Relaxed structures from a DFT study of SiBr2Cl adsorbed on Si/Ti-terminated C54-TiSi2(131) (axes a < b < c)

They can include metastable forms and reference structures, such as a clean host or a free molecule. Learned potentials proposed many of the starting structures, and made any amorphous part.

A slab (Br2ClSi49Ti24), relaxed in rev-vdW-DF2 with the first 36 atoms held:
76
Lattice="11.2998 0 0 -0.3276 9.7828 0 0 0 25" pbc="T T F"
Ti 2.534 0.134 6.02
Si -0.004 1.211 6
Si 8.731 2.317 6.04
Ti 6.192 3.394 6.02
Si 3.653 4.472 6
Si 1.088 5.578 6.04
Ti 9.849 6.655 6.02
Si 7.311 7.733 6
Si 4.746 8.839 6.04
Si 6.667 0.95 6.575
Si 4.103 2.057 6.615
Ti 1.564 3.134 6.596
Si 10.325 4.211 6.575
Si 7.76 5.317 6.615
Ti 5.221 6.395 6.596
Si 2.682 7.472 6.575
Si 0.117 8.578 6.615
Ti 8.879 9.656 6.596
Si 4.083 0.167 8.302
Si 1.518 1.274 8.342
Ti 10.279 2.351 8.322
Si 7.74 3.428 8.302
Si 5.175 4.535 8.342
Ti 2.636 5.612 8.322
Si 0.098 6.689 8.302
Si 8.832 7.796 8.342
Ti 6.294 8.873 8.322
Si 8.189 1.013 8.918
Ti 5.651 2.09 8.898
Si 3.112 3.168 8.878
Si 0.547 4.274 8.918
Ti 9.308 5.351 8.898
Si 6.769 6.428 8.878
Si 4.204 7.535 8.918
Ti 1.666 8.612 8.898
Si 10.427 9.69 8.878
Si 0.526 2.382 10.649
Ti 6.699 4.596 10.646
Si 4.175 5.651 10.623
Si 7.827 8.915 10.618
Si 5.589 0.262 10.691
Ti 3.054 1.332 10.683
Si 9.271 3.508 10.676
Si 1.615 6.769 10.681
Ti 10.362 7.843 10.682
Ti 9.737 1.018 11.212
Si 7.213 2.152 11.189
Ti 2.109 4.295 11.184
Si 10.882 5.394 11.206
Ti 5.74 7.567 11.18
Si 3.242 8.665 11.182
Si 4.618 3.266 11.3
Si 8.261 6.533 11.252
Si 0.635 9.766 11.279
Si 8.274 4.581 12.772
Ti 7.126 0.263 12.882
Si 4.679 1.302 12.926
Ti 3.14 6.79 12.889
Si 0.689 7.763 12.908
Si 1.986 2.495 12.995
Ti 10.727 3.553 12.973
Si 5.632 5.739 12.954
Si 9.266 8.96 12.98
Si 0.032 0.987 13.426
Si 8.697 2.1 13.425
Ti 2.217 9.778 13.445
Si 3.629 4.304 13.504
Si 1.172 5.289 13.517
Ti 9.848 6.492 13.539
Si 7.201 7.572 13.471
Si 4.754 8.62 13.52
Ti 6.242 3.29 13.566
Si 9.79 4.021 15.288
Br 7.322 3.826 15.917
Cl 9.713 6.299 15.935
Br 10.665 3.247 17.224

A slab (Br2ClSi49Ti24), relaxed in rev-vdW-DF2 with the first 36 atoms held:
76
Lattice="11.2998 0 0 -0.3276 9.7828 0 0 0 25" pbc="T T F"
Ti 2.534 0.134 6.02
Si -0.004 1.211 6
Si 8.731 2.317 6.04
Ti 6.192 3.394 6.02
Si 3.653 4.472 6
Si 1.088 5.578 6.04
Ti 9.849 6.655 6.02
Si 7.311 7.733 6
Si 4.746 8.839 6.04
Si 6.667 0.95 6.575
Si 4.103 2.057 6.615
Ti 1.564 3.134 6.596
Si 10.325 4.211 6.575
Si 7.76 5.317 6.615
Ti 5.221 6.395 6.596
Si 2.682 7.472 6.575
Si 0.117 8.578 6.615
Ti 8.879 9.656 6.596
Si 4.083 0.167 8.302
Si 1.518 1.274 8.342
Ti 10.279 2.351 8.322
Si 7.74 3.428 8.302
Si 5.175 4.535 8.342
Ti 2.636 5.612 8.322
Si 0.098 6.689 8.302
Si 8.832 7.796 8.342
Ti 6.294 8.873 8.322
Si 8.189 1.013 8.918
Ti 5.651 2.09 8.898
Si 3.112 3.168 8.878
Si 0.547 4.274 8.918
Ti 9.308 5.351 8.898
Si 6.769 6.428 8.878
Si 4.204 7.535 8.918
Ti 1.666 8.612 8.898
Si 10.427 9.69 8.878
Ti 3.04 1.336 10.646
Si 0.517 2.391 10.623
Si 4.17 5.655 10.62
Si 7.841 8.903 10.647
Si 5.611 0.248 10.676
Si 9.257 3.508 10.681
Ti 6.705 4.582 10.683
Si 1.603 6.785 10.69
Ti 10.367 7.854 10.683
Ti 9.752 1.034 11.181
Si 7.226 2.133 11.205
Ti 2.083 4.306 11.178
Si 10.884 5.404 11.181
Ti 5.751 7.543 11.219
Si 3.226 8.674 11.188
Si 0.959 0.005 11.298
Si 4.605 3.272 11.251
Si 8.277 6.505 11.278
Si 4.611 1.324 12.772
Ti 10.781 3.529 12.888
Si 8.332 4.501 12.904
Ti 3.14 6.785 12.883
Si 0.694 7.824 12.924
Ti 7.067 0.292 12.97
Si 1.972 2.48 12.956
Si 5.606 5.695 12.983
Si 9.297 9.021 12.999
Ti 9.86 6.517 13.443
Si 7.352 7.503 13.425
Si 4.711 8.622 13.429
Si -0.029 1.043 13.504
Si 8.818 2.021 13.517
Ti 6.197 3.224 13.548
Si 3.54 4.31 13.474
Si 1.097 5.357 13.519
Ti 2.581 0.029 13.562
Si 6.108 0.707 15.282
Br 3.654 0.562 15.921
Br 6.093 3.198 16.074
Cl 6.566 9.759 17.071

A slab (Br2ClSi49Ti24), relaxed in rev-vdW-DF2 with the first 36 atoms held:
76
Lattice="11.2998 0 0 -0.3276 9.7828 0 0 0 25" pbc="T T F"
Ti 2.534 0.134 6.02
Si -0.004 1.211 6
Si 8.731 2.317 6.04
Ti 6.192 3.394 6.02
Si 3.653 4.472 6
Si 1.088 5.578 6.04
Ti 9.849 6.655 6.02
Si 7.311 7.733 6
Si 4.746 8.839 6.04
Si 6.667 0.95 6.575
Si 4.103 2.057 6.615
Ti 1.564 3.134 6.596
Si 10.325 4.211 6.575
Si 7.76 5.317 6.615
Ti 5.221 6.395 6.596
Si 2.682 7.472 6.575
Si 0.117 8.578 6.615
Ti 8.879 9.656 6.596
Si 4.083 0.167 8.302
Si 1.518 1.274 8.342
Ti 10.279 2.351 8.322
Si 7.74 3.428 8.302
Si 5.175 4.535 8.342
Ti 2.636 5.612 8.322
Si 0.098 6.689 8.302
Si 8.832 7.796 8.342
Ti 6.294 8.873 8.322
Si 8.189 1.013 8.918
Ti 5.651 2.09 8.898
Si 3.112 3.168 8.878
Si 0.547 4.274 8.918
Ti 9.308 5.351 8.898
Si 6.769 6.428 8.878
Si 4.204 7.535 8.918
Ti 1.666 8.612 8.898
Si 10.427 9.69 8.878
Si 0.521 2.381 10.633
Si 4.17 5.646 10.621
Ti 10.37 7.83 10.636
Si 7.823 8.916 10.606
Si 5.605 0.262 10.687
Ti 3.045 1.331 10.679
Si 9.248 3.529 10.699
Ti 6.7 4.596 10.687
Si 1.62 6.768 10.666
Si 7.222 2.154 11.187
Ti 2.089 4.296 11.216
Si 10.881 5.405 11.211
Ti 5.742 7.561 11.188
Si 3.251 8.666 11.179
Si 0.646 9.742 11.235
Ti 9.725 1.048 11.252
Si 4.604 3.263 11.285
Si 8.275 6.527 11.277
Si 9.237 8.922 12.846
Ti 7.135 0.283 12.905
Si 4.679 1.282 12.907
Ti 10.783 3.556 12.906
Ti 3.142 6.794 12.876
Si 0.686 7.821 12.85
Si 2.017 2.477 13.009
Si 8.33 4.602 12.957
Si 5.625 5.742 12.969
Si -0.019 1.046 13.377
Si 8.659 2.193 13.507
Ti 6.195 3.281 13.452
Si 3.624 4.32 13.501
Si 1.118 5.359 13.525
Ti 9.883 6.577 13.55
Si 7.207 7.575 13.498
Si 4.764 8.613 13.496
Ti 2.23 9.765 13.506
Si 11.104 0.115 15.555
Cl 1.673 9.701 15.944
Br 10.219 7.574 16.005
Br 10.374 1.146 17.431
